Relaxed structures from a DFT study of these cases:
- an O vacancy with added NH near the interface of amorphous HfO2 on amorphous In2O3
- an O vacancy near the interface of amorphous HfO2 on amorphous In2O3

They can include metastable forms and reference structures, such as a clean host or a free molecule. Learned potentials proposed many of the starting structures, and made any amorphous part.

A periodic cell (HHf40In52NO157, charge +1, net moment 1 μB), relaxed in r2SCAN:
251
Lattice="11 0 0 0 11 0 0 0 26.2338" pbc="T T T"
O 10.881 9.499 0.003
Hf 7.72 8.141 0.207
Hf 5.622 5.461 0.327
O 9.53 7.156 0.266
O 5.831 9.462 0.271
O 10.974 4.592 0.438
In 1.823 5.69 0.536
O 3.923 6.425 0.512
In 9.824 0.234 0.631
O 1.058 0.84 0.568
O 7.719 0.889 0.745
O 2.711 3.682 0.994
O 2.784 9.682 1.108
In 5.717 0.34 1.392
In 0.756 2.91 1.407
In 4.287 8.277 1.372
O 3.773 1.276 1.593
O 6.54 7.157 1.631
O 8.672 9.359 1.65
O 9.899 1.994 1.888
In 10.745 8.316 1.87
In 7.911 2.855 2.034
O 5.578 4.596 2.111
O 1.546 7.242 2.054
In 2.118 0.152 2.444
O 6.087 2.011 2.645
In 4.182 3.065 2.7
O 1.008 4.765 2.919
O 0.211 10.165 3.053
O 8.194 4.671 3.16
O 5.627 10.163 3.24
O 1.364 1.954 3.289
In 7.5 9.185 3.312
O 4.302 7.457 3.369
In 6.386 5.985 3.463
In 10.133 5.34 3.588
O 10.021 7.451 3.711
In 2.371 6.416 3.762
In 10.287 1.425 3.912
O 8.243 1.942 4.07
O 3.496 4.505 4.179
O 7.139 7.596 4.495
O 2.697 10.536 4.485
In 6.341 0.934 4.565
O 4.348 1.991 4.653
In 1.557 3.601 4.664
O 10.403 3.427 4.758
In 4.265 9.029 4.82
In 0.805 9.56 5.011
O 7.896 10.397 4.95
O 2.265 8.021 5.239
In 8.23 3.643 5.351
O 6.362 5.032 5.416
O 1.291 5.576 5.599
In 8.935 7.533 5.617
O 10.73 0.442 5.673
O 9.216 5.506 5.687
In 4.776 3.7 5.827
In 3.199 0.851 6.11
O 6.703 2.412 6.213
O 5.119 10.692 6.17
O 1.843 2.532 6.42
O 10.382 8.861 6.456
O 4.636 7.895 6.615
In 9.011 10.534 6.652
In 10.748 4.947 6.998
In 2.637 6.712 6.955
In 6.016 6.308 7.168
O 7.597 7.855 7.202
O 4.153 5.174 7.263
O 9.719 3.08 7.448
In 0.341 1.558 7.504
O 4.2 2.31 7.476
O 1.89 10.875 7.588
In 5.984 1.307 7.817
In 5.75 9.284 7.869
O 7.417 10.74 8.075
O 1.505 4.926 8.196
O 10.137 0.07 8.381
O 10.139 6.435 8.363
O 1.74 7.678 8.541
In 2.983 3.593 8.564
O 7.298 5.091 8.587
In 0.382 9.239 8.553
O 4.709 10.899 8.985
In 8.303 7.126 9.085
O 5.936 7.579 9.104
In 8.58 3.312 9.187
O 1.475 2.141 9.366
In 2.662 0.303 9.569
O 6.608 2.351 9.561
In 0.803 6.101 9.727
O 9.582 8.83 9.694
In 8.636 10.752 9.984
O 10.268 4.391 10.07
O 4.066 4.157 10.206
In 6.056 4.479 10.197
O 1.368 9.93 10.399
O 9.31 1.781 10.56
In 5.575 0.755 10.815
H 9.705 4.632 10.832
O 6.669 9.948 10.827
In 0.359 2.784 11.07
O 7.95 7.25 11.175
O 3.54 7.39 11.249
In 5.664 7.959 11.155
O 3.603 1.088 11.297
O 7.885 4.255 11.3
O 1.634 4.715 11.453
O 0.461 7.144 11.466
O 5.741 5.869 11.753
In 9.69 8.274 11.821
In 1.996 8.613 11.883
In 3.644 5.389 11.973
O 9.014 10.292 12.061
In 8.261 2.529 12.394
O 6.693 1.177 12.465
O 1.002 1.656 12.783
N 10.262 3.71 12.841
In 7.669 5.864 12.782
In 3.075 2.199 12.999
In 0.261 5.55 12.995
O 4.439 3.698 13.124
O 5.841 8.625 13.173
In 7.142 10.243 13.197
O 0.229 9.037 13.299
O 9.487 6.846 13.448
O 3.152 9.082 13.547
In 10.277 10.848 13.615
O 9.256 1.604 14.02
O 7.211 3.497 14.141
O 1.596 4.005 14.248
O 3.986 6.095 14.167
O 3.663 1.014 14.59
Hf 0.16 2.666 14.612
O 6.711 6.023 14.608
O 8.811 9.414 14.644
Hf 4.538 8.108 14.733
Hf 5.398 4.326 14.814
O 0.801 6.477 14.784
In 2.25 10.444 14.805
O 6.892 0.364 15.131
O 0.516 0.566 15.17
Hf 10.457 8.012 15.167
Hf 2.453 5.525 15.547
Hf 7.94 2.233 15.615
O 9.685 3.651 15.647
O 1.207 8.87 15.727
O 6.235 8.465 15.807
O 3.6 3.868 15.94
O 3.878 9.771 16.074
Hf 4.926 0.639 16.195
O 5.906 2.628 16.244
O 9.218 6.548 16.274
O 3.367 7.216 16.342
Hf 7.145 6.849 16.476
Hf 8.067 10.09 16.497
O 9.146 0.84 16.576
O 0.903 2.482 16.621
O 5.693 5.372 16.726
O 10.025 9.343 16.889
Hf 9.4 4.748 17.291
Hf 0.1 0.804 17.422
O 1.759 5.083 17.387
Hf 2.278 8.551 17.391
O 8.042 3.244 17.476
O 6.254 10.746 17.482
O 3.655 1.184 17.622
Hf 2.58 3.145 17.665
O 7.822 8.386 17.774
O 1.507 10.434 17.894
Hf 6.247 4 18.017
O 0.667 7.504 18.12
O 7.657 5.626 18.256
O 4.412 3.442 18.568
O 10.617 4.472 18.789
Hf 9.926 8.632 18.819
O 8.489 10.399 18.808
O 10.076 1.587 19.044
O 1.498 1.696 18.965
Hf 6.575 9.692 19.131
O 3.179 9.068 19.198
Hf 2.928 0.173 19.381
Hf 1.216 5.846 19.37
O 5.839 7.855 19.37
O 2.138 3.912 19.648
O 3.153 6.292 19.571
O 9.063 7.205 19.903
O 4.97 10.74 19.913
Hf 0.24 2.949 20.144
O 6.139 4.478 20.092
Hf 7.149 6.413 20.218
O 10.503 9.917 20.249
Hf 8.947 0.608 20.432
Hf 4.098 3.68 20.536
Hf 4.032 7.691 20.509
O 7.211 1.807 20.599
O 0.511 7.434 20.64
O 3.67 1.715 20.794
O 7.197 10.247 21.058
O 0.289 4.92 21.19
O 1.933 10.762 21.212
O 8.437 5.14 21.29
O 9.586 2.495 21.354
Hf 5.63 0.787 21.541
O 5.484 6.664 21.503
Hf 0.854 9.108 21.727
Hf 7.459 3.497 21.837
Hf 9.91 6.535 21.836
O 1.093 2.476 22
O 3.2 4.732 21.991
O 7.806 7.597 21.995
O 2.791 8.079 22.042
O 5.379 2.858 22.157
O 9.334 0.127 22.38
O 10.021 8.528 22.635
O 4.264 10.928 22.731
Hf 2.477 1.069 22.822
Hf 8.058 9.56 22.883
Hf 1.326 4.448 23.025
O 6.465 4.792 23.2
O 0.668 6.467 23.202
Hf 10.238 1.789 23.294
Hf 6.483 6.813 23.371
O 6.793 0.333 23.52
O 8.219 2.794 23.529
Hf 4.448 4.402 23.62
O 6.169 8.843 23.639
O 0.82 0.6 23.83
O 2.999 2.827 23.817
O 1.165 9.043 23.815
O 9.235 6.278 23.894
O 10.77 3.655 24.024
O 4.56 6.442 23.954
Hf 2.631 7.316 23.998
O 2.502 5.23 24.522
Hf 5.033 10.307 24.535
Hf 10.483 7.873 24.677
O 8.594 9.015 24.796
O 3.146 0.434 24.864
O 3.532 8.913 24.92
O 9.358 1.127 25.028
Hf 7.431 1.772 25.099
In 9.405 4.748 25.327
O 6.905 6.56 25.403
O 4.993 3.872 25.508
Hf 1.782 10.099 25.547
O 5.487 1.123 25.588
O 1.286 7.377 25.604
In 3.546 2.245 25.875
O 7.82 3.628 26.204

A periodic cell (HHf40In52NO157, charge +1, net moment 1 μB), relaxed in r2SCAN:
251
Lattice="11 0 0 0 11 0 0 0 26.2338" pbc="T T T"
O 10.884 9.497 0.012
Hf 7.722 8.149 0.207
Hf 5.615 5.469 0.334
O 9.529 7.149 0.256
O 5.843 9.466 0.258
O 10.995 4.591 0.431
In 1.829 5.702 0.542
O 3.924 6.44 0.523
In 9.835 0.242 0.624
O 1.067 0.831 0.577
O 7.729 0.891 0.744
O 2.723 3.686 1
O 2.798 9.666 1.118
In 5.728 0.341 1.39
In 0.769 2.916 1.423
In 4.326 8.284 1.404
O 3.78 1.271 1.594
O 6.538 7.174 1.646
O 8.677 9.352 1.654
O 9.911 1.994 1.889
In 10.736 8.318 1.889
In 7.924 2.85 2.045
O 5.585 4.596 2.114
O 1.52 7.224 2.074
In 2.128 0.141 2.452
O 6.096 2.008 2.649
In 4.189 3.059 2.703
O 1.008 4.738 2.929
O 0.214 10.161 3.077
O 8.215 4.664 3.155
O 5.633 10.142 3.212
O 1.372 1.94 3.298
In 7.5 9.155 3.313
O 4.288 7.45 3.383
In 6.426 5.954 3.471
In 10.146 5.325 3.615
O 9.992 7.438 3.71
In 2.368 6.408 3.78
In 10.295 1.402 3.909
O 8.255 1.931 4.075
O 3.503 4.492 4.185
O 7.124 7.58 4.513
O 2.704 10.522 4.485
In 6.349 0.91 4.561
O 4.353 1.975 4.648
In 1.569 3.583 4.677
O 10.416 3.397 4.786
In 4.26 9.005 4.836
O 7.906 10.376 4.944
In 0.819 9.564 5.045
O 2.258 8.009 5.268
In 8.264 3.603 5.404
O 6.388 5.004 5.428
O 1.285 5.562 5.595
In 8.933 7.515 5.622
O 10.725 0.436 5.684
O 9.233 5.489 5.694
In 4.794 3.68 5.821
In 3.222 0.832 6.11
O 5.129 10.651 6.136
O 6.708 2.38 6.202
O 1.859 2.522 6.441
O 10.378 8.842 6.47
O 4.63 7.863 6.629
In 9.013 10.521 6.654
In 10.76 4.914 7.014
In 2.626 6.69 6.989
In 6.019 6.285 7.173
O 7.601 7.839 7.206
O 4.167 5.145 7.264
In 0.333 1.554 7.506
O 4.23 2.282 7.472
O 9.692 3.073 7.478
O 1.884 10.837 7.543
In 6.034 1.324 7.844
In 5.767 9.266 7.841
O 7.424 10.724 8.071
O 1.543 4.946 8.179
O 10.143 0.058 8.392
O 10.086 6.345 8.409
In 2.987 3.569 8.534
O 7.289 5.071 8.62
O 1.69 7.636 8.571
In 0.365 9.209 8.562
O 4.711 10.864 8.938
In 8.276 7.11 9.107
O 5.946 7.565 9.095
O 1.517 2.101 9.345
In 8.703 3.439 9.332
In 2.666 0.26 9.511
O 6.618 2.301 9.624
O 9.566 8.814 9.704
In 0.748 6.015 9.77
In 8.643 10.748 9.983
O 10.422 4.319 10.131
O 4.037 4.098 10.22
In 6.025 4.417 10.186
O 1.348 9.939 10.387
O 9.28 1.751 10.635
In 5.56 0.675 10.774
O 6.679 9.907 10.81
In 0.426 2.776 11.066
In 5.662 7.943 11.138
O 7.941 7.251 11.199
O 3.593 0.981 11.274
O 7.812 4.193 11.342
O 3.558 7.412 11.25
O 1.689 4.753 11.533
O 0.48 7.174 11.469
O 5.736 5.852 11.73
In 9.693 8.273 11.83
In 2.006 8.634 11.856
In 3.662 5.405 11.974
H 9.483 4.254 12.059
O 8.971 10.285 12.087
In 8.078 2.403 12.37
O 6.518 1.086 12.532
N 10.172 3.868 12.714
O 1.064 1.748 12.799
In 7.65 5.875 12.78
In 3.163 2.14 12.932
In 0.337 5.622 13.019
O 4.427 3.704 13.137
O 5.829 8.571 13.176
In 7.109 10.183 13.222
O 0.217 9.07 13.312
O 9.501 6.853 13.461
O 3.141 9.094 13.542
In 10.219 10.853 13.648
O 9.275 1.676 13.965
O 7.167 3.455 14.117
O 4.004 6.101 14.194
O 1.503 4.107 14.307
O 3.668 1.021 14.591
Hf 0.182 2.688 14.617
O 6.754 5.983 14.631
Hf 4.512 8.121 14.744
O 8.79 9.42 14.669
Hf 5.385 4.329 14.827
O 0.833 6.558 14.812
In 2.241 10.463 14.787
O 6.906 0.384 15.144
O 0.509 0.59 15.148
Hf 10.462 8.042 15.181
Hf 7.94 2.257 15.603
O 9.686 3.694 15.596
Hf 2.455 5.549 15.573
O 1.202 8.922 15.747
O 6.217 8.462 15.803
O 3.586 3.874 15.939
O 3.867 9.794 16.075
Hf 4.923 0.652 16.201
O 5.906 2.645 16.258
O 9.23 6.581 16.287
O 3.362 7.242 16.36
Hf 7.144 6.862 16.48
Hf 8.065 10.123 16.518
O 9.155 0.87 16.55
O 0.899 2.487 16.589
O 5.682 5.389 16.739
O 10.036 9.403 16.907
Hf 9.411 4.772 17.274
Hf 0.095 0.806 17.421
O 8.054 3.271 17.449
O 1.755 5.094 17.401
Hf 2.274 8.579 17.402
O 6.241 10.75 17.485
O 3.656 1.203 17.626
Hf 2.578 3.156 17.671
O 7.828 8.405 17.77
O 1.507 10.455 17.917
Hf 6.252 4.016 18.018
O 0.662 7.523 18.121
O 7.666 5.638 18.253
O 4.407 3.471 18.564
O 10.614 4.484 18.781
Hf 9.927 8.649 18.823
O 8.477 10.427 18.803
O 1.493 1.721 18.947
O 10.076 1.596 19.037
Hf 6.569 9.704 19.139
O 3.184 9.087 19.205
Hf 2.929 0.191 19.391
Hf 1.212 5.862 19.379
O 5.84 7.864 19.367
O 3.148 6.309 19.576
O 2.136 3.927 19.654
O 9.06 7.221 19.904
O 4.97 10.754 19.919
Hf 0.237 2.965 20.142
O 6.142 4.491 20.09
Hf 7.151 6.425 20.22
O 10.493 9.932 20.253
Hf 8.944 0.623 20.433
Hf 4.097 3.696 20.537
Hf 4.034 7.704 20.514
O 7.207 1.82 20.595
O 0.508 7.452 20.643
O 3.667 1.732 20.79
O 7.199 10.258 21.059
O 0.287 4.936 21.187
O 1.926 10.78 21.21
O 9.583 2.508 21.347
O 8.437 5.153 21.29
O 5.486 6.678 21.505
Hf 5.632 0.8 21.55
Hf 0.853 9.124 21.734
Hf 7.457 3.509 21.837
Hf 9.905 6.551 21.841
O 1.092 2.493 21.998
O 3.2 4.744 21.993
O 7.808 7.608 21.996
O 2.789 8.093 22.042
O 5.377 2.87 22.157
O 9.329 0.143 22.379
O 10.021 8.543 22.64
O 4.258 10.942 22.732
Hf 2.471 1.081 22.83
Hf 8.058 9.573 22.886
Hf 1.322 4.461 23.028
O 6.465 4.801 23.198
O 0.665 6.479 23.207
Hf 10.234 1.806 23.293
Hf 6.488 6.821 23.377
O 6.788 0.342 23.514
O 8.212 2.795 23.521
Hf 4.447 4.412 23.624
O 6.171 8.851 23.636
O 0.812 0.616 23.824
O 2.999 2.835 23.822
O 1.167 9.056 23.819
O 9.227 6.293 23.893
O 10.76 3.675 24.017
O 4.563 6.451 23.956
Hf 2.635 7.326 24
O 2.502 5.241 24.522
Hf 5.035 10.315 24.534
Hf 10.486 7.884 24.681
O 8.596 9.027 24.8
O 3.141 0.437 24.87
O 3.539 8.92 24.913
O 9.36 1.138 25.026
Hf 7.434 1.788 25.106
In 9.412 4.776 25.346
O 6.901 6.566 25.411
O 4.996 3.881 25.51
O 5.491 1.131 25.588
O 1.297 7.395 25.607
Hf 1.795 10.088 25.567
In 3.549 2.247 25.881
O 7.833 3.631 26.206

A periodic cell (HHf40In52NO157, charge +2), relaxed in r2SCAN:
251
Lattice="11 0 0 0 11 0 0 0 26.2338" pbc="T T T"
O 10.894 9.51 0.006
Hf 7.728 8.172 0.199
Hf 5.612 5.484 0.326
O 9.539 7.167 0.26
O 5.857 9.486 0.253
O 10.994 4.607 0.447
In 1.835 5.712 0.532
O 3.926 6.461 0.518
In 9.842 0.248 0.632
O 1.072 0.842 0.583
O 7.731 0.907 0.75
O 2.718 3.698 1.004
O 2.808 9.673 1.125
In 5.723 0.354 1.384
In 0.768 2.923 1.428
In 4.34 8.297 1.408
O 3.774 1.281 1.592
O 6.529 7.213 1.654
O 8.678 9.363 1.657
O 9.912 2.004 1.899
In 10.733 8.313 1.876
In 7.916 2.846 2.031
O 5.563 4.608 2.105
O 1.517 7.222 2.076
In 2.123 0.146 2.454
O 6.082 2.018 2.656
In 4.176 3.066 2.706
O 0.992 4.743 2.956
O 0.207 10.157 3.059
O 8.178 4.659 3.172
O 5.606 10.135 3.206
O 1.364 1.941 3.312
In 7.476 9.144 3.297
O 4.292 7.426 3.392
In 6.351 5.983 3.467
In 10.118 5.33 3.602
O 9.992 7.442 3.721
In 2.356 6.392 3.776
In 10.284 1.409 3.92
O 8.238 1.914 4.068
O 3.48 4.482 4.199
O 7.101 7.581 4.519
O 2.678 10.501 4.495
In 6.327 0.904 4.553
O 4.326 1.96 4.657
In 1.544 3.577 4.694
O 10.387 3.409 4.796
In 4.243 8.997 4.835
O 7.875 10.364 4.938
In 0.781 9.521 5.01
In 8.194 3.628 5.323
O 2.243 7.988 5.261
O 6.326 4.998 5.403
O 1.278 5.544 5.641
In 8.903 7.513 5.622
O 10.717 0.415 5.683
O 9.183 5.486 5.698
In 4.753 3.658 5.841
In 3.179 0.815 6.108
O 6.682 2.385 6.211
O 5.107 10.65 6.154
O 1.825 2.51 6.466
O 10.359 8.822 6.467
O 4.606 7.846 6.632
In 8.994 10.506 6.635
In 10.713 4.901 6.998
In 2.607 6.678 6.986
In 5.991 6.265 7.137
O 7.563 7.832 7.217
O 4.118 5.121 7.291
In 0.313 1.513 7.525
O 4.177 2.251 7.495
O 9.71 3.034 7.482
O 1.869 10.827 7.593
In 5.964 1.25 7.795
In 5.759 9.216 7.854
O 7.405 10.7 8.063
O 1.434 4.875 8.255
O 10.053 6.338 8.407
O 10.125 10.998 8.386
In 2.913 3.526 8.544
O 7.231 5.038 8.536
O 1.683 7.623 8.577
In 0.349 9.191 8.57
O 4.693 10.787 8.952
In 8.238 7.09 9.112
O 5.92 7.514 9.13
In 8.522 3.279 9.165
O 1.428 2.072 9.41
In 2.637 0.225 9.55
O 6.533 2.303 9.567
O 9.575 8.754 9.744
In 0.703 6.051 9.762
In 8.636 10.673 9.973
In 5.933 4.477 10.103
O 3.95 4.103 10.232
O 10.199 4.346 10.212
O 9.19 1.7 10.524
O 1.307 9.918 10.468
In 5.607 0.595 10.742
O 6.751 9.854 10.812
H 9.5 4.598 10.852
In 0.315 2.714 11.121
O 3.653 0.953 11.232
O 7.788 4.245 11.169
O 7.904 7.216 11.22
In 5.662 7.897 11.185
O 3.526 7.345 11.289
O 0.467 7.094 11.511
O 1.516 4.621 11.559
O 5.686 5.799 11.747
In 9.667 8.19 11.872
In 1.986 8.56 11.912
In 3.581 5.346 11.995
O 9.064 10.291 12.121
In 7.981 2.498 12.233
O 6.571 1.06 12.493
O 1.166 1.541 12.775
In 7.619 5.744 12.765
In 3.252 2.055 12.898
N 10.007 3.211 12.894
O 4.399 3.693 13.146
In 0.233 5.447 13.077
In 10.666 0.012 13.195
O 5.815 8.637 13.178
O 0.177 9 13.32
In 7.212 10.171 13.264
O 9.49 6.595 13.374
O 3.116 9.118 13.569
O 9.527 1.893 13.742
O 7.189 3.507 14.051
O 3.991 6.097 14.192
O 1.525 4.1 14.274
O 3.725 1.031 14.607
O 6.737 6.02 14.613
Hf 0.275 2.654 14.715
Hf 4.518 8.127 14.745
O 8.735 9.232 14.734
Hf 5.359 4.378 14.831
O 0.81 6.549 14.775
In 2.298 10.485 14.888
O 0.504 0.534 15.097
O 7.018 0.455 15.095
Hf 10.509 8.108 15.206
Hf 7.968 2.353 15.582
Hf 2.433 5.587 15.583
O 9.761 3.684 15.652
O 6.167 8.46 15.838
O 1.253 8.898 15.774
O 3.588 3.919 15.948
O 3.913 9.81 16.108
Hf 4.969 0.688 16.218
O 5.94 2.692 16.221
O 9.292 6.61 16.287
O 9.217 0.963 16.441
Hf 7.188 6.908 16.446
O 3.366 7.243 16.363
Hf 8.146 10.186 16.48
O 0.976 2.412 16.63
O 5.707 5.434 16.729
O 10.13 9.563 16.941
Hf 9.447 4.814 17.291
Hf 0.097 0.752 17.449
O 8.059 3.318 17.426
O 1.719 5.092 17.392
O 6.316 10.79 17.438
Hf 2.317 8.57 17.455
O 3.704 1.241 17.622
Hf 2.607 3.174 17.695
O 7.901 8.459 17.727
O 1.598 10.476 17.889
Hf 6.272 4.072 18.016
O 0.668 7.552 18.134
O 7.691 5.686 18.241
O 4.438 3.499 18.566
O 10.622 4.499 18.807
Hf 9.943 8.679 18.822
O 8.508 10.483 18.791
O 10.102 1.609 19.028
O 1.529 1.721 18.985
Hf 6.609 9.741 19.11
O 3.231 9.116 19.234
Hf 2.969 0.216 19.402
Hf 1.222 5.877 19.396
O 5.886 7.902 19.372
O 3.153 6.367 19.528
O 2.166 3.953 19.655
O 9.08 7.255 19.906
O 5.024 10.811 19.88
O 6.172 4.519 20.085
Hf 0.267 2.972 20.15
Hf 7.179 6.454 20.224
O 10.528 9.952 20.24
Hf 8.963 0.65 20.441
Hf 4.134 3.709 20.545
Hf 4.065 7.713 20.521
O 7.236 1.846 20.602
O 0.532 7.461 20.657
O 3.698 1.75 20.797
O 7.23 10.273 21.044
O 0.317 4.948 21.194
O 1.958 10.79 21.213
O 9.614 2.52 21.349
O 8.466 5.172 21.287
Hf 5.662 0.819 21.548
O 5.512 6.686 21.506
Hf 0.881 9.138 21.738
Hf 7.486 3.532 21.843
Hf 9.928 6.568 21.85
O 1.117 2.505 22.004
O 3.228 4.766 21.987
O 7.831 7.623 22
O 2.814 8.097 22.044
O 5.406 2.891 22.155
O 9.353 0.155 22.38
O 10.042 8.561 22.639
O 4.284 10.954 22.722
Hf 2.494 1.092 22.833
Hf 8.077 9.589 22.882
Hf 1.344 4.471 23.033
O 6.49 4.815 23.205
O 0.676 6.489 23.218
Hf 10.257 1.815 23.303
Hf 6.517 6.833 23.385
O 6.809 0.358 23.506
O 8.238 2.811 23.525
Hf 4.47 4.427 23.623
O 6.189 8.864 23.633
O 0.833 0.624 23.828
O 3.019 2.852 23.818
O 1.19 9.067 23.818
O 9.236 6.308 23.896
O 10.784 3.686 24.026
O 4.59 6.463 23.964
Hf 2.656 7.339 24.005
O 2.523 5.255 24.523
Hf 5.05 10.328 24.529
Hf 10.502 7.899 24.683
O 8.608 9.04 24.797
O 3.156 0.448 24.867
O 3.557 8.934 24.916
O 9.373 1.146 25.032
Hf 7.449 1.798 25.102
In 9.422 4.784 25.343
O 6.917 6.577 25.422
O 5.002 3.894 25.512
O 5.502 1.147 25.582
O 1.312 7.412 25.61
Hf 1.808 10.099 25.569
In 3.556 2.262 25.879
O 7.842 3.639 26.204

A periodic cell (HHf40In52NO157, charge +2), relaxed in r2SCAN:
251
Lattice="11 0 0 0 11 0 0 0 26.2338" pbc="T T T"
O 7.777 3.716 0.002
O 9.536 7.146 0.238
Hf 7.718 8.144 0.189
Hf 5.726 5.403 0.33
O 5.833 9.444 0.271
O 0.005 4.596 0.438
In 1.87 5.678 0.456
O 4.001 6.364 0.491
In 9.81 0.247 0.626
O 1.034 0.837 0.589
O 7.709 0.92 0.74
O 2.712 3.677 1.009
O 2.769 9.662 1.106
In 4.265 8.243 1.301
In 5.709 0.326 1.393
In 0.751 2.913 1.427
O 3.758 1.265 1.6
O 6.618 7.102 1.622
O 8.683 9.361 1.63
In 10.761 8.283 1.849
O 9.88 2.012 1.915
O 1.555 7.17 2.022
In 7.888 2.865 2.054
O 5.621 4.551 2.13
In 2.099 0.132 2.447
O 6.088 1.978 2.666
In 4.194 3.044 2.704
O 0.979 4.705 2.985
O 0.228 10.093 3.061
O 8.198 4.661 3.247
O 5.633 10.144 3.224
O 1.327 1.925 3.317
O 4.324 7.408 3.32
In 7.499 9.17 3.275
In 6.321 6.002 3.471
In 10.141 5.31 3.665
In 2.382 6.365 3.735
O 10.01 7.41 3.699
In 10.259 1.437 3.938
O 8.229 1.951 4.104
O 3.5 4.481 4.184
O 7.094 7.611 4.496
O 2.707 10.495 4.465
In 6.351 0.897 4.586
O 4.361 1.971 4.664
In 1.572 3.557 4.694
In 4.279 8.979 4.774
O 10.392 3.398 4.933
O 7.928 10.365 4.927
In 0.829 9.523 5.023
O 2.277 7.962 5.206
In 8.169 3.687 5.345
O 6.341 5.027 5.427
In 8.908 7.529 5.559
O 10.717 0.405 5.668
O 1.297 5.53 5.652
In 4.773 3.662 5.849
O 9.234 5.514 5.831
In 3.25 0.79 6.087
O 5.126 10.601 6.098
O 6.703 2.403 6.244
O 1.898 2.476 6.427
O 10.384 8.803 6.466
O 4.625 7.827 6.596
In 9.018 10.491 6.645
In 10.799 4.857 7.046
In 2.645 6.685 6.952
In 6.012 6.265 7.208
O 7.657 7.787 7.209
O 4.144 5.12 7.285
In 0.345 1.515 7.446
O 4.23 2.229 7.513
O 1.887 10.732 7.484
O 9.884 3.074 7.764
In 5.763 9.264 7.776
In 6.086 1.388 7.939
O 7.408 10.718 8.029
O 1.524 4.882 8.272
O 10.136 0.049 8.397
O 1.571 7.591 8.496
In 0.359 9.254 8.547
In 3.003 3.532 8.583
O 7.259 5.061 8.633
O 4.738 10.81 8.936
O 9.977 5.746 8.963
In 8.261 7.073 9.125
O 5.964 7.592 9.058
O 1.528 1.973 9.268
In 2.742 0.194 9.405
In 9.052 3.825 9.529
O 9.55 8.759 9.63
O 6.476 2.214 9.809
In 0.974 6.03 9.884
In 8.538 10.658 9.942
O 4.03 4.142 10.237
In 6.037 4.327 10.181
O 1.254 10.117 10.412
O 9.186 1.631 10.596
O 6.66 9.915 10.806
In 5.454 0.629 10.856
In 0.281 1.741 10.92
O 10.703 3.793 11.032
In 5.676 7.983 11.1
O 7.937 7.297 11.209
O 3.585 7.565 11.172
O 3.482 1.003 11.26
O 7.885 4.2 11.312
O 0.471 7.317 11.423
O 1.843 5.107 11.59
O 5.799 5.867 11.668
In 9.69 8.3 11.831
In 2.002 8.731 11.855
In 3.773 5.532 12.005
O 8.969 10.286 12.081
In 7.962 2.345 12.298
H 9.373 4.205 12.409
N 10.341 3.916 12.468
O 6.443 1.023 12.6
O 1.037 1.584 12.828
In 7.651 5.934 12.791
In 3.109 2.238 12.925
In 0.397 5.681 13.003
O 4.463 3.731 13.115
O 5.831 8.539 13.167
O 0.202 9.1 13.34
In 7.106 10.144 13.256
O 9.527 6.853 13.446
O 3.142 9.146 13.529
In 10.149 10.837 13.742
O 9.265 1.713 13.873
O 7.169 3.461 14.039
O 1.569 4.057 14.233
O 4.034 6.138 14.186
O 3.639 1.079 14.572
Hf 0.188 2.692 14.558
O 6.786 5.969 14.645
O 8.754 9.404 14.677
Hf 5.399 4.333 14.818
Hf 4.5 8.164 14.751
In 2.221 10.514 14.768
O 0.818 6.525 14.85
O 6.912 0.395 15.147
O 0.478 0.609 15.183
Hf 10.472 8.043 15.193
Hf 7.946 2.276 15.544
O 9.7 3.738 15.491
Hf 2.477 5.552 15.559
O 1.211 8.938 15.723
O 6.21 8.476 15.796
O 3.599 3.887 15.922
O 3.861 9.83 16.048
Hf 4.911 0.682 16.176
O 5.92 2.67 16.214
O 9.226 6.602 16.276
O 3.356 7.261 16.34
O 9.155 0.896 16.506
Hf 7.142 6.88 16.489
Hf 8.052 10.151 16.533
O 0.886 2.535 16.565
O 5.681 5.406 16.741
O 10.029 9.419 16.89
Hf 9.434 4.782 17.214
Hf 0.096 0.846 17.406
O 8.071 3.299 17.374
O 1.766 5.115 17.378
Hf 2.263 8.599 17.387
O 6.219 10.77 17.478
O 3.651 1.227 17.607
Hf 2.576 3.174 17.658
O 7.826 8.425 17.768
O 1.498 10.479 17.897
Hf 6.268 4.028 18.003
O 0.652 7.541 18.09
O 7.686 5.642 18.236
O 4.413 3.494 18.541
O 10.613 4.505 18.746
Hf 9.924 8.67 18.812
O 8.464 10.461 18.784
O 1.482 1.746 18.925
O 10.058 1.629 19.022
Hf 6.557 9.729 19.135
O 3.179 9.114 19.18
O 5.835 7.885 19.339
Hf 2.92 0.214 19.375
Hf 1.203 5.882 19.355
O 3.136 6.334 19.549
O 2.131 3.948 19.635
O 9.052 7.249 19.896
O 4.957 10.771 19.917
Hf 0.223 2.991 20.126
O 6.147 4.505 20.071
Hf 7.152 6.443 20.197
O 10.481 9.962 20.239
Hf 8.935 0.65 20.425
Hf 4.096 3.72 20.516
Hf 4.027 7.727 20.482
O 7.197 1.846 20.588
O 0.496 7.481 20.609
O 3.666 1.756 20.769
O 7.192 10.286 21.053
O 0.275 4.957 21.163
O 1.917 10.81 21.193
O 9.572 2.534 21.343
O 8.43 5.177 21.28
Hf 5.618 0.829 21.538
O 5.479 6.693 21.464
Hf 0.845 9.149 21.709
Hf 7.449 3.536 21.832
Hf 9.9 6.573 21.824
O 1.08 2.515 21.983
O 3.189 4.755 21.977
O 7.798 7.629 21.988
O 2.784 8.132 22.009
O 5.367 2.897 22.146
O 9.318 0.169 22.376
O 10.017 8.565 22.621
O 4.25 10.973 22.731
Hf 2.453 1.104 22.822
Hf 8.055 9.592 22.877
Hf 1.313 4.477 23.003
O 6.449 4.83 23.185
O 0.686 6.508 23.166
Hf 10.218 1.833 23.294
Hf 6.447 6.853 23.343
O 6.783 0.375 23.527
O 8.198 2.833 23.532
Hf 4.436 4.427 23.61
O 6.159 8.884 23.62
O 0.796 0.644 23.823
O 2.988 2.85 23.814
O 1.166 9.085 23.795
O 9.264 6.306 23.882
O 4.526 6.479 23.888
O 10.756 3.702 24.012
Hf 2.621 7.35 23.955
O 2.492 5.254 24.51
Hf 5.02 10.334 24.523
Hf 10.484 7.904 24.658
O 8.594 9.037 24.786
O 3.122 0.449 24.867
O 3.533 8.924 24.917
O 9.343 1.181 25.038
Hf 7.409 1.806 25.096
In 9.418 4.805 25.354
O 6.893 6.587 25.364
O 5.003 3.866 25.487
O 5.473 1.125 25.601
O 1.299 7.411 25.584
Hf 1.775 10.099 25.551
In 3.542 2.254 25.875
O 10.872 9.506 26.229
